Hf4Ti2SiGe3 (Cm)

This crystal was modelled from Hf2NiSi2 (C2/m; itself a constructed crystal) by replacing Ni by Ti, then replacing 75% of the Si by Ge in an ordered pattern.

The DFT code relaxed the cell in r2SCAN, with the DFT code's soft PAW datasets, plane waves to 500 eV, Gaussian smearing of 0.1 eV. A copy was also relaxed with the hybrid HSE06 and PBEsol.

Computing times, on virtual CPUs of a shared AMD EPYC server
Method | k-points | One run
r2SCAN | 10×10×4 | 2.8 min on 2 CPUs
PBEsol | 10×10×4 | 3.4 min on 1 CPU
HSE06 | 10×10×4 | 1.8 min on 16 CPUs
One run is the wall time to compute the 10-atom cell from scratch, at fixed geometry with those k-points, plus any analysis of its bands, orbitals and charges, which differs between methods.

HSE06 tends to make a metal's bands too wide and its moments too large, so a GGA is often nearer to measurement. The density of states is a broadened average over interpolated bands, and can be 20% or more from the value at the Fermi level itself. The k-mesh alone can make changes of about 3% in the density of states, so its trend here is hardly resolved.

The crystal is monoclinic, Cm (No. 8), with a = 10.957 Å, b = 3.805 Å, c = 9.802 Å, β = 118.5°. Its sites are Ge 2a (0.3777, 0, 0.934), 2a (0.4783, 0, 0.615), 2a (0.5216, 0, 0.384); Si 2a (0.6250, 0, 0.066); Ti 2a (0.2805, 0, 0.129), 2a (0.7156, 0, 0.871); Hf 2a (0.0179, 0, 0.183), 2a (0.9892, 0, 0.821), 2a (0.1944, 0, 0.606), 2a (0.7997, 0, 0.391).

Method | Formation energy (eV/atom) | Volume per atom (Å³) | Density of states within 0.4 eV of E_F (states/eV per atom)
r2SCAN | −0.654 | 17.96 | 0.59
HSE06 | −0.680 | 18.00 | 0.42
PBEsol | −0.668 | 17.60 | 0.66

It has no band gap in r2SCAN, and the states at the Fermi level are mainly Hf d and Ti d. It has none in HSE06 either.

At 0 K, the machine-learned potential MACE-MPA-0 finds no imaginary vibration in a supercell of 40 atoms. Its r2SCAN energy of mixing from Hf2TiSi2 and Hf2TiGe2 in the C2/m structure is −13 meV/atom.